Relaxed structures from a DFT study of SiH3F adsorbed on Mo/Si-terminated tetragonal MoSi2(110)

They can include metastable forms and reference structures, such as a clean host or a free molecule. Learned potentials proposed many of the starting structures, and made any amorphous part.

A slab (FH3Mo28Si57), relaxed in rev-vdW-DF2 with the first 42 atoms held:
89
Lattice="12.0174 0 0 -6.0044 10.4182 0 0 0 22.5" pbc="T T F"
Si 10.746 0.245 6
Mo 8.155 0.744 6
Si 5.564 1.243 6
Si 3.021 1.733 6
Mo 0.43 2.232 6
Si 9.857 2.732 6
Si 7.314 3.222 6
Mo 4.723 3.721 6
Si 2.132 4.22 6
Si -0.411 4.71 6
Mo -3.002 5.209 6
Si 6.424 5.708 6
Si 3.881 6.198 6
Mo 1.29 6.697 6
Si -1.301 7.197 6
Si -3.844 7.686 6
Mo 5.583 8.186 6
Si 2.992 8.685 6
Si 0.449 9.175 6
Mo -2.142 9.674 6
Si -4.733 10.173 6
Mo 0 0 8.274
Si 9.426 0.499 8.274
Si 6.884 0.989 8.274
Mo 4.293 1.488 8.274
Si 1.702 1.988 8.274
Si -0.841 2.477 8.274
Mo 8.585 2.977 8.274
Si 5.994 3.476 8.274
Si 3.451 3.966 8.274
Mo 0.86 4.465 8.274
Si -1.731 4.964 8.274
Si 7.744 5.454 8.274
Mo 5.153 5.953 8.274
Si 2.562 6.452 8.274
Si 0.019 6.942 8.274
Mo -2.572 7.441 8.274
Si 6.854 7.941 8.274
Si 4.312 8.431 8.274
Mo 1.721 8.93 8.274
Si -0.871 9.429 8.274
Si -3.413 9.919 8.274
Mo 8.158 0.778 10.545
Mo 0.436 2.228 10.511
Mo 4.72 3.716 10.514
Si -0.372 4.703 10.512
Mo -3.002 5.209 10.538
Si 6.385 5.715 10.511
Mo 1.294 6.702 10.513
Mo 5.577 8.19 10.513
Mo -2.147 9.641 10.545
Si 10.744 0.249 10.58
Si 5.563 1.235 10.584
Si 3.025 1.718 10.572
Si 9.876 2.729 10.574
Si 7.295 3.224 10.579
Si 2.15 4.212 10.562
Si 3.863 6.206 10.562
Si -1.283 7.194 10.578
Si -3.862 7.689 10.578
Si 2.987 8.7 10.572
Si 0.45 9.183 10.583
Si -4.732 10.169 10.581
Si -1.602 4.939 12.648
Si 7.606 5.482 12.643
Mo -0.002 0.003 12.732
Mo 4.286 1.458 12.731
Mo 0.892 4.46 12.696
Mo 5.12 5.959 12.698
Mo 1.725 8.959 12.732
Si 1.692 1.986 12.818
Mo 8.608 3.096 12.804
Si 3.483 3.951 12.83
Si 2.527 6.468 12.831
Mo -2.593 7.323 12.804
Si 4.317 8.432 12.819
Si 9.395 0.55 12.867
Si 6.929 1.014 12.873
Si -0.783 2.467 12.853
Si 5.932 3.471 12.865
Si 0.08 6.948 12.858
Si 6.795 7.955 12.861
Si -0.921 9.401 12.872
Si -3.385 9.872 12.869
H 8.617 3.378 14.599
H -2.656 7.023 14.598
Si 8.984 5.198 14.662
H 7.819 5.436 15.57
F -1.77 4.947 15.663

A slab (FH3Mo28Si57), relaxed in rev-vdW-DF2 with the first 42 atoms held:
89
Lattice="12.0174 0 0 -6.0044 10.4182 0 0 0 22.5" pbc="T T F"
Si 10.746 0.245 6
Mo 8.155 0.744 6
Si 5.564 1.243 6
Si 3.021 1.733 6
Mo 0.43 2.232 6
Si 9.857 2.732 6
Si 7.314 3.222 6
Mo 4.723 3.721 6
Si 2.132 4.22 6
Si -0.411 4.71 6
Mo -3.002 5.209 6
Si 6.424 5.708 6
Si 3.881 6.198 6
Mo 1.29 6.697 6
Si -1.301 7.197 6
Si -3.844 7.686 6
Mo 5.583 8.186 6
Si 2.992 8.685 6
Si 0.449 9.175 6
Mo -2.142 9.674 6
Si -4.733 10.173 6
Mo 0 0 8.274
Si 9.426 0.499 8.274
Si 6.884 0.989 8.274
Mo 4.293 1.488 8.274
Si 1.702 1.988 8.274
Si -0.841 2.477 8.274
Mo 8.585 2.977 8.274
Si 5.994 3.476 8.274
Si 3.451 3.966 8.274
Mo 0.86 4.465 8.274
Si -1.731 4.964 8.274
Si 7.744 5.454 8.274
Mo 5.153 5.953 8.274
Si 2.562 6.452 8.274
Si 0.019 6.942 8.274
Mo -2.572 7.441 8.274
Si 6.854 7.941 8.274
Si 4.312 8.431 8.274
Mo 1.721 8.93 8.274
Si -0.871 9.429 8.274
Si -3.413 9.919 8.274
Mo 8.152 0.745 10.497
Mo 0.427 2.247 10.537
Mo 4.714 3.726 10.514
Mo 9.005 5.219 10.521
Mo 1.305 6.696 10.513
Si -1.287 7.188 10.539
Mo 5.593 8.183 10.524
Si 10.75 0.24 10.566
Si 5.554 1.251 10.568
Si 3.011 1.733 10.578
Si 9.852 2.716 10.56
Si 7.297 3.214 10.553
Si 2.136 4.223 10.576
Si -0.405 4.718 10.573
Si 6.421 5.707 10.575
Si 3.88 6.202 10.575
Si -3.842 7.676 10.576
Si 3.005 8.692 10.555
Si 0.45 9.193 10.561
Mo -2.144 9.65 10.554
Si -4.726 10.174 10.581
Mo 4.27 1.509 12.723
Mo 8.547 2.937 12.698
Si -1.815 4.82 12.72
Mo 5.149 5.955 12.722
Si 0.103 7.083 12.721
Mo 1.745 8.969 12.697
Mo -5.991 10.407 12.721
Si 9.427 0.51 12.791
Si 6.882 0.974 12.799
Si 5.95 3.478 12.819
Si 3.455 3.995 12.824
Mo 0.779 4.538 12.805
Mo -2.486 7.34 12.845
Si 4.331 8.425 12.819
Si 1.651 2.024 12.865
Si -0.826 2.434 12.857
Si 7.725 5.41 12.85
Si 2.543 6.487 12.867
Si 6.846 7.934 12.857
Si -0.879 9.498 12.875
Si -3.38 9.884 12.885
H 0.088 5.044 14.517
H -2.591 7.444 14.64
Si -1.193 6.241 14.774
H -0.292 7.076 15.627
F -1.982 5.288 15.828

A slab (FH3Mo28Si57), relaxed in rev-vdW-DF2 with the first 42 atoms held:
89
Lattice="12.0174 0 0 -6.0044 10.4182 0 0 0 22.5" pbc="T T F"
Si 10.746 0.245 6
Mo 8.155 0.744 6
Si 5.564 1.243 6
Si 3.021 1.733 6
Mo 0.43 2.232 6
Si 9.857 2.732 6
Si 7.314 3.222 6
Mo 4.723 3.721 6
Si 2.132 4.22 6
Si -0.411 4.71 6
Mo -3.002 5.209 6
Si 6.424 5.708 6
Si 3.881 6.198 6
Mo 1.29 6.697 6
Si -1.301 7.197 6
Si -3.844 7.686 6
Mo 5.583 8.186 6
Si 2.992 8.685 6
Si 0.449 9.175 6
Mo -2.142 9.674 6
Si -4.733 10.173 6
Mo 0 0 8.274
Si 9.426 0.499 8.274
Si 6.884 0.989 8.274
Mo 4.293 1.488 8.274
Si 1.702 1.988 8.274
Si -0.841 2.477 8.274
Mo 8.585 2.977 8.274
Si 5.994 3.476 8.274
Si 3.451 3.966 8.274
Mo 0.86 4.465 8.274
Si -1.731 4.964 8.274
Si 7.744 5.454 8.274
Mo 5.153 5.953 8.274
Si 2.562 6.452 8.274
Si 0.019 6.942 8.274
Mo -2.572 7.441 8.274
Si 6.854 7.941 8.274
Si 4.312 8.431 8.274
Mo 1.721 8.93 8.274
Si -0.871 9.429 8.274
Si -3.413 9.919 8.274
Mo 8.153 0.747 10.508
Mo 0.434 2.243 10.53
Mo 4.728 3.716 10.516
Mo 9.01 5.211 10.519
Mo 1.279 6.683 10.544
Mo 5.58 8.187 10.52
Mo -2.148 9.676 10.505
Si 10.743 0.245 10.565
Si 5.567 1.238 10.566
Si 3.02 1.734 10.572
Si 9.857 2.733 10.568
Si 7.314 3.22 10.57
Si 2.147 4.218 10.561
Si -0.419 4.718 10.558
Si 6.426 5.708 10.566
Si 3.881 6.194 10.568
Si -1.301 7.198 10.576
Si -3.848 7.691 10.565
Si 2.987 8.679 10.578
Si 0.447 9.176 10.562
Si -4.737 10.175 10.565
Mo 0.001 0.016 12.72
Mo 4.301 1.478 12.719
Mo 8.594 2.972 12.721
Mo 5.158 5.947 12.711
Mo -2.584 7.455 12.719
Mo 1.706 8.93 12.716
Si 9.387 0.487 12.81
Si 6.917 0.993 12.819
Si 1.69 1.969 12.843
Si -0.824 2.461 12.813
Si 5.97 3.472 12.824
Si 3.486 3.96 12.821
Mo 0.858 4.462 12.787
Si -1.776 4.981 12.83
Si 7.769 5.452 12.832
Si 6.825 7.936 12.823
Si 4.349 8.438 12.838
Si -0.902 9.424 12.801
Si -3.388 9.928 12.806
Si 0.027 6.966 12.871
Si 2.609 6.511 12.972
H 0.397 4.078 14.485
H 2.716 6.494 14.694
Si 1.53 5.367 14.973
F 2.427 4.426 15.948
H 0.711 6.227 15.875

A slab (FH3Mo28Si57), relaxed in rev-vdW-DF2 with the first 42 atoms held:
89
Lattice="12.0174 0 0 -6.0044 10.4182 0 0 0 22.5" pbc="T T F"
Si 10.746 0.245 6
Mo 8.155 0.744 6
Si 5.564 1.243 6
Si 3.021 1.733 6
Mo 0.43 2.232 6
Si 9.857 2.732 6
Si 7.314 3.222 6
Mo 4.723 3.721 6
Si 2.132 4.22 6
Si -0.411 4.71 6
Mo -3.002 5.209 6
Si 6.424 5.708 6
Si 3.881 6.198 6
Mo 1.29 6.697 6
Si -1.301 7.197 6
Si -3.844 7.686 6
Mo 5.583 8.186 6
Si 2.992 8.685 6
Si 0.449 9.175 6
Mo -2.142 9.674 6
Si -4.733 10.173 6
Mo 0 0 8.274
Si 9.426 0.499 8.274
Si 6.884 0.989 8.274
Mo 4.293 1.488 8.274
Si 1.702 1.988 8.274
Si -0.841 2.477 8.274
Mo 8.585 2.977 8.274
Si 5.994 3.476 8.274
Si 3.451 3.966 8.274
Mo 0.86 4.465 8.274
Si -1.731 4.964 8.274
Si 7.744 5.454 8.274
Mo 5.153 5.953 8.274
Si 2.562 6.452 8.274
Si 0.019 6.942 8.274
Mo -2.572 7.441 8.274
Si 6.854 7.941 8.274
Si 4.312 8.431 8.274
Mo 1.721 8.93 8.274
Si -0.871 9.429 8.274
Si -3.413 9.919 8.274
Mo 8.149 0.741 10.509
Mo 0.426 2.249 10.543
Mo 4.727 3.723 10.516
Mo 9.011 5.21 10.518
Mo 1.288 6.687 10.53
Mo 5.581 8.185 10.508
Mo -2.145 9.672 10.516
Si 10.743 0.244 10.565
Si 5.565 1.242 10.563
Si 3.021 1.737 10.568
Si 9.857 2.73 10.575
Si 7.31 3.219 10.567
Si 2.146 4.216 10.563
Si -0.42 4.705 10.558
Si 6.426 5.711 10.564
Si 3.88 6.2 10.572
Si -1.301 7.193 10.57
Si -3.845 7.689 10.565
Si 2.994 8.686 10.569
Si 0.448 9.173 10.566
Si -4.735 10.18 10.575
Mo 12.008 0.002 12.716
Mo 4.301 1.489 12.709
Mo 8.574 2.966 12.716
Mo 5.163 5.966 12.716
Mo -2.568 7.44 12.722
Mo 1.716 8.919 12.719
Si 9.389 0.504 12.815
Si 6.905 0.979 12.817
Si 5.97 3.49 12.832
Si 3.488 3.963 12.828
Mo 0.857 4.468 12.791
Si -1.778 4.964 12.829
Si 7.768 5.44 12.824
Si 2.556 6.476 12.839
Si 0.038 6.95 12.818
Si 6.832 7.957 12.804
Si 4.345 8.422 12.82
Si -0.891 9.445 12.81
Si -3.385 9.906 12.827
Si -0.84 2.444 12.867
Si 1.724 1.921 12.977
H 0.558 4.997 14.485
H 1.833 1.896 14.698
Si 1.142 3.382 14.977
H 0.058 2.883 15.872
F 2.317 3.927 15.958

A slab (FH3Mo28Si57), relaxed in rev-vdW-DF2 with the first 42 atoms held:
89
Lattice="12.0174 0 0 -6.0044 10.4182 0 0 0 22.5" pbc="T T F"
Si 10.746 0.245 6
Mo 8.155 0.744 6
Si 5.564 1.243 6
Si 3.021 1.733 6
Mo 0.43 2.232 6
Si 9.857 2.732 6
Si 7.314 3.222 6
Mo 4.723 3.721 6
Si 2.132 4.22 6
Si -0.411 4.71 6
Mo -3.002 5.209 6
Si 6.424 5.708 6
Si 3.881 6.198 6
Mo 1.29 6.697 6
Si -1.301 7.197 6
Si -3.844 7.686 6
Mo 5.583 8.186 6
Si 2.992 8.685 6
Si 0.449 9.175 6
Mo -2.142 9.674 6
Si -4.733 10.173 6
Mo 0 0 8.274
Si 9.426 0.499 8.274
Si 6.884 0.989 8.274
Mo 4.293 1.488 8.274
Si 1.702 1.988 8.274
Si -0.841 2.477 8.274
Mo 8.585 2.977 8.274
Si 5.994 3.476 8.274
Si 3.451 3.966 8.274
Mo 0.86 4.465 8.274
Si -1.731 4.964 8.274
Si 7.744 5.454 8.274
Mo 5.153 5.953 8.274
Si 2.562 6.452 8.274
Si 0.019 6.942 8.274
Mo -2.572 7.441 8.274
Si 6.854 7.941 8.274
Si 4.312 8.431 8.274
Mo 1.721 8.93 8.274
Si -0.871 9.429 8.274
Si -3.413 9.919 8.274
Mo 8.154 0.744 10.509
Mo 0.43 2.23 10.514
Mo 4.729 3.735 10.537
Mo -2.997 5.206 10.518
Mo 1.287 6.7 10.52
Mo 5.574 8.171 10.534
Mo -2.144 9.675 10.517
Si 10.744 0.244 10.565
Si 5.563 1.244 10.567
Si 3.021 1.735 10.568
Si 9.86 2.727 10.567
Si 7.317 3.22 10.573
Si 2.129 4.222 10.564
Si -0.41 4.707 10.571
Si 6.437 5.7 10.558
Si 3.875 6.207 10.564
Si -1.299 7.198 10.572
Si -3.84 7.684 10.561
Si 2.989 8.687 10.577
Si 0.445 9.179 10.567
Si -4.734 10.171 10.569
Mo 4.296 1.504 12.722
Mo 8.595 2.967 12.721
Mo 0.872 4.462 12.72
Mo -2.581 7.439 12.718
Mo 1.708 8.941 12.722
Mo 6.006 10.406 12.717
Si 9.399 0.495 12.812
Si 6.91 0.992 12.817
Si 1.666 1.975 12.824
Si -0.808 2.478 12.828
Si 5.992 3.448 12.846
Si 3.457 3.942 12.811
Si -1.755 4.964 12.832
Si 7.776 5.445 12.828
Mo 5.158 5.964 12.803
Si 2.515 6.469 12.829
Si 0.041 6.94 12.837
Si 6.846 7.96 12.812
Si -0.908 9.431 12.828
Si -3.382 9.927 12.831
Si 4.324 8.45 12.861
H 4.542 5.407 14.361
Si 5.754 6.523 15.248
F 7.013 7.605 15.432
H 6.267 5.359 16.039
H 4.663 7.185 16.03
